Relaxed structures: P-43m Cu3VSe4(100) on P4/nmm NdOCl(001)

2 cells of Cu3VSe4(100) on 4 of NdOCl(001), with [011] along [100]; the film is strained by +2.8% and +2.8% in the plane and −1.3% along its normal. The learned potential PET-MAD placed the film on the substrate, for up to three pairs of terminations. DFT then relaxed up to 6 Å on each side of the interface, with the rest of the substrate held and the rest of the film rigid, and the same atoms of each slab alone.

The interface (24 Cl, 24 Cu, 24 Nd, 24 O, 32 Se and 8 V atoms), relaxed in r2SCAN+rVV10:
136
Lattice="8.0624 0 0 0 8.0624 0 0 0 56" pbc="T T F"
Cl 2.015 0.002 7.136
Cl 6.046 0.002 7.136
Cl 2.015 4.033 7.136
Cl 6.046 4.033 7.136
Nd 0.002 2.016 8.573
Nd 4.034 2.016 8.573
Nd 0.002 6.047 8.573
Nd 4.034 6.047 8.573
O 0.005 0.001 9.819
O 4.036 0.001 9.819
O 2.02 2.016 9.816
O 6.051 2.016 9.816
O 0.005 4.032 9.819
O 4.036 4.032 9.819
O 2.02 6.048 9.816
O 6.051 6.048 9.816
Nd 2.018 0.002 11.056
Nd 6.05 0.002 11.056
Nd 2.018 4.033 11.056
Nd 6.05 4.033 11.056
Cl 0 2.016 12.448
Cl 4.031 2.016 12.448
Cl 0 6.047 12.448
Cl 4.031 6.047 12.448
Cl 2.016 0 14.18
Cl 6.047 0 14.18
Cl 2.016 4.031 14.18
Cl 6.047 4.031 14.18
Nd 0 2.016 15.511
Nd 4.031 2.016 15.511
Nd 0 6.047 15.511
Nd 4.031 6.047 15.511
O 0 0 16.697
O 4.031 0 16.697
O 2.016 2.016 16.697
O 6.047 2.016 16.697
O 0 4.031 16.697
O 4.031 4.031 16.697
O 2.016 6.047 16.697
O 6.047 6.047 16.697
Nd 2.016 0 17.883
Nd 6.047 0 17.883
Nd 2.016 4.031 17.883
Nd 6.047 4.031 17.883
Cl 0 2.016 19.213
Cl 4.031 2.016 19.213
Cl 0 6.047 19.213
Cl 4.031 6.047 19.213
Cl 2.016 0 20.946
Cl 6.047 0 20.946
Cl 2.016 4.031 20.946
Cl 6.047 4.031 20.946
Nd 0.002 2.025 22.274
Nd 4.033 2.024 22.317
Nd 0.002 6.034 22.274
Nd 4.033 6.034 22.317
O 0.002 8.06 23.421
O 2.01 2.029 23.478
O 6.056 2.029 23.478
O 0.002 4.029 23.483
O 2.01 6.03 23.478
O 6.056 6.03 23.478
O 4.033 8.06 23.48
O 4.033 4.029 23.554
Nd 1.98 8.06 24.642
Nd 6.087 8.06 24.642
Nd 1.978 4.029 24.701
Nd 6.088 4.029 24.701
Cl 0.003 1.943 26.022
Cl 4.035 1.953 26.045
Cl 0.003 6.112 26.022
Cl 4.035 6.102 26.044
Cu 4.038 8.06 27.346
Se 1.914 4.022 28.496
Se 6.166 4.022 28.496
Se 2.076 8.054 28.629
Se 6.002 8.054 28.626
V 0.009 4.022 29.822
Cu 2.047 2.064 29.879
Cu 6.034 2.064 29.879
Cu 2.047 5.98 29.879
Cu 6.034 5.981 29.878
V 4.04 8.053 29.95
Se 4.04 1.94 31.242
Se 0.009 2.096 31.183
Se 0.009 5.948 31.183
Se 4.041 6.103 31.241
Cu 0.01 4.022 32.6
Cu 4.041 8.052 32.635
Se 1.947 4.027 34.02
Se 6.135 4.015 34.021
Se 2.104 8.046 34.021
Se 5.978 8.058 34.02
Cu 2.025 2.004 35.342
V 0.011 4.018 35.347
Cu 6.056 6.035 35.342
V 4.042 8.05 35.347
Cu 6.055 2.005 35.358
Cu 2.024 6.036 35.358
Se 4.034 1.927 36.674
Se 0.015 2.081 36.676
Se 0.003 5.958 36.674
Se 4.046 6.112 36.676
Cu 0.008 4.021 38.083
Cu 4.039 8.052 38.083
Se 1.947 4.027 39.495
Se 6.135 4.015 39.496
Se 2.104 8.046 39.496
Se 5.978 8.058 39.495
Cu 2.025 2.004 40.817
Cu 6.055 2.005 40.833
V 0.011 4.018 40.822
Cu 2.024 6.036 40.833
Cu 6.056 6.035 40.817
V 4.042 8.05 40.822
Se 4.034 1.927 42.149
Se 0.003 5.958 42.149
Se 0.015 2.081 42.151
Se 4.046 6.112 42.151
Cu 0.008 4.021 43.558
Cu 4.039 8.052 43.558
Se 1.95 4.019 44.96
Se 6.135 4.017 44.964
Se 2.107 8.049 44.988
Se 5.978 8.049 44.983
V 0.013 4.016 46.249
Cu 2.072 2.021 46.306
Cu 6.02 2.013 46.309
Cu 2.073 6.017 46.312
Cu 6.015 6.021 46.304
V 4.044 8.047 46.342
Se 0.015 2.037 47.619
Se 0.01 5.999 47.613
Se 4.043 1.881 47.653
Se 4.045 6.152 47.657
Cu 0 4.019 48.764

The strained slab of P-43m Cu3VSe4(100) alone (24 Cu, 32 Se and 8 V atoms), relaxed in r2SCAN+rVV10:
64
Lattice="8.0624 0 0 0 8.0624 0 0 0 34.56" pbc="T T F"
Cu 4.042 8.048 6.617
Se 1.904 4.016 7.717
Se 6.182 4.016 7.717
Se 2.062 8.046 7.763
Se 6.024 8.047 7.762
V 0.012 4.015 9.034
Cu 2.044 2.045 9.072
Cu 6.042 2.045 9.073
Cu 2.044 5.986 9.073
Cu 6.043 5.987 9.071
V 4.043 8.046 9.119
Se 4.043 1.925 10.414
Se 0.012 2.074 10.389
Se 0.012 5.956 10.39
Se 4.044 6.106 10.413
Cu 0.015 4.015 11.793
Cu 4.047 8.046 11.817
Se 1.954 4.018 13.211
Se 6.141 4.006 13.212
Se 2.11 8.038 13.212
Se 5.985 8.049 13.211
Cu 2.031 1.996 14.533
Cu 6.061 1.996 14.549
V 0.017 4.01 14.539
Cu 2.03 6.028 14.549
Cu 6.062 6.027 14.533
V 4.048 8.041 14.539
Se 4.04 1.918 15.865
Se 0.021 2.072 15.868
Se 0.009 5.95 15.865
Se 4.052 6.104 15.868
Cu 0.014 4.012 17.274
Cu 4.045 8.043 17.274
Se 1.954 4.018 18.687
Se 6.141 4.006 18.687
Se 2.11 8.038 18.687
Se 5.985 8.049 18.687
Cu 2.031 1.996 20.008
Cu 6.061 1.996 20.024
V 0.017 4.01 20.014
Cu 2.03 6.028 20.024
Cu 6.062 6.027 20.008
V 4.048 8.041 20.014
Se 4.04 1.918 21.34
Se 0.021 2.072 21.343
Se 0.009 5.95 21.34
Se 4.052 6.104 21.343
Cu 0.014 4.012 22.749
Cu 4.045 8.043 22.749
Se 1.956 4.011 24.151
Se 6.141 4.008 24.155
Se 2.113 8.04 24.18
Se 5.984 8.04 24.174
V 0.019 4.007 25.441
Cu 2.078 2.013 25.497
Cu 6.026 2.004 25.5
Cu 2.079 6.009 25.503
Cu 6.021 6.013 25.496
V 4.05 8.038 25.533
Se 4.049 1.872 26.845
Se 0.021 2.028 26.811
Se 0.017 5.99 26.804
Se 4.051 6.144 26.849
Cu 0.006 4.01 27.955
